Relaxed structures: Cs2FI

Films of Cs2FI with (100) faces were cut to different thicknesses. Each has the bulk's composition, and bare surfaces. Indices refer to the conventional cell of the ordered crystal (P4/mbm). The in-plane lattice was held at the bulk's, and all atoms relaxed.

Cs2FI (P4/mbm), relaxed in PBEsol (Quantum ESPRESSO):
{"group": "P4/mbm", "cell": {"a": 8.704, "c": 4.141}, "sites": [["Cs", "4h", 0.1581, 0.3419, 0.5], ["F", "2d", 0, 0.5, 0], ["I", "2a", 0, 0, 0]]}

Cs2FI (P4/mbm), relaxed in vdW-DF-C09 (SIESTA):
{"group": "P4/mbm", "cell": {"a": 8.559, "c": 4.149}, "sites": [["Cs", "4h", 0.1618, 0.3382, 0.5], ["F", "2d", 0, 0.5, 0], ["I", "2a", 0, 0, 0]]}

The (100) surface of Cs2FI (P4/mbm), 4.4 Å film, relaxed in PBEsol (Quantum ESPRESSO):
4
Lattice="8.7047 0 0 0 4.1407 0 0 0 15.7524" pbc="T T F"
Cs 5.961 2.07 6.874
I 0 0 7.876
F 4.352 0 7.876
Cs 2.744 2.07 8.878

The (100) surface of Cs2FI (P4/mbm), 4.4 Å film, relaxed in vdW-DF-C09 (SIESTA):
4
Lattice="8.5584 0 0 0 4.1492 0 0 0 15.7524" pbc="T T F"
Cs 5.825 2.075 6.765
I 0 0 7.876
F 4.279 0 7.876
Cs 2.734 2.075 8.987

The (100) surface of Cs2FI (P4/mbm), 8.7 Å film, relaxed in PBEsol (Quantum ESPRESSO):
8
Lattice="8.7047 0 0 0 4.1407 0 0 0 20.1049" pbc="T T F"
Cs 6.084 2.07 6.605
F 4.37 0 7.15
I 8.441 0 8.536
Cs 2.867 2.07 8.582
Cs 7.219 2.07 11.522
I 4.088 0 11.569
F 0.018 0 12.954
Cs 1.732 2.07 13.5

The (100) surface of Cs2FI (P4/mbm), 8.7 Å film, relaxed in vdW-DF-C09 (SIESTA):
8
Lattice="8.5584 0 0 0 4.1492 0 0 0 20.1049" pbc="T T F"
Cs 6.001 2.075 6.531
F 4.291 0 7.118
I 8.269 0 8.563
Cs 2.836 2.075 8.585
I 3.989 0 11.541
Cs 7.115 2.075 11.52
F 0.012 0 12.987
Cs 1.721 2.075 13.574

The (100) surface of Cs2FI (P4/mbm), 13.1 Å film, relaxed in PBEsol (Quantum ESPRESSO):
12
Lattice="8.7047 0 0 0 4.1407 0 0 0 24.4573" pbc="T T F"
Cs 5.981 2.07 6.7
F 4.544 0 7.816
I 0.043 0 7.959
Cs 2.985 2.07 9.15
Cs 7.323 2.07 10.896
F 0 0 12.229
I 4.352 0 12.229
Cs 1.382 2.07 13.561
Cs 5.72 2.07 15.307
I 8.662 0 16.498
F 4.161 0 16.641
Cs 2.724 2.07 17.757

The (100) surface of Cs2FI (P4/mbm), 13.1 Å film, relaxed in vdW-DF-C09 (SIESTA):
12
Lattice="8.5584 0 0 0 4.1492 0 0 0 24.4573" pbc="T T F"
Cs 5.828 2.075 6.805
I 0.135 0 7.869
F 4.604 0 8.164
Cs 2.912 2.075 9.36
Cs 7.2 2.075 10.799
F 0 0 12.229
I 4.279 0 12.229
Cs 1.358 2.075 13.658
Cs 5.646 2.075 15.097
F 3.954 0 16.293
I 8.423 0 16.588
Cs 2.73 2.075 17.652

The (100) surface of Cs2FI (P4/mbm), 17.4 Å film, relaxed in PBEsol (Quantum ESPRESSO):
16
Lattice="8.7047 0 0 0 4.1407 0 0 0 28.8098" pbc="T T F"
Cs 6.092 2.07 6.593
F 4.526 0 7.473
I 8.663 0 8.214
Cs 3.025 2.07 8.899
Cs 7.301 2.07 11.141
I 4.142 0 11.965
F 8.411 0 12.754
Cs 1.364 2.07 13.858
Cs 5.716 2.07 14.951
F 4.058 0 16.056
I 8.495 0 16.845
Cs 2.949 2.07 17.669
Cs 7.377 2.07 19.91
I 4.311 0 20.596
F 0.174 0 21.337
Cs 1.739 2.07 22.217

The (100) surface of Cs2FI (P4/mbm), 17.4 Å film, relaxed in vdW-DF-C09 (SIESTA):
16
Lattice="8.5584 0 0 0 4.1492 0 0 0 28.8098" pbc="T T F"
Cs 6.054 2.075 6.523
F 4.494 0 7.414
I 8.514 0 8.314
Cs 3.036 2.075 8.874
Cs 7.201 2.075 11.218
I 4.004 0 11.901
F 8.079 0 13.002
Cs 1.409 2.075 13.996
Cs 5.688 2.075 14.814
F 3.799 0 15.808
I 8.283 0 16.909
Cs 2.922 2.075 17.592
Cs 7.315 2.075 19.936
I 4.235 0 20.496
F 0.215 0 21.396
Cs 1.775 2.075 22.286
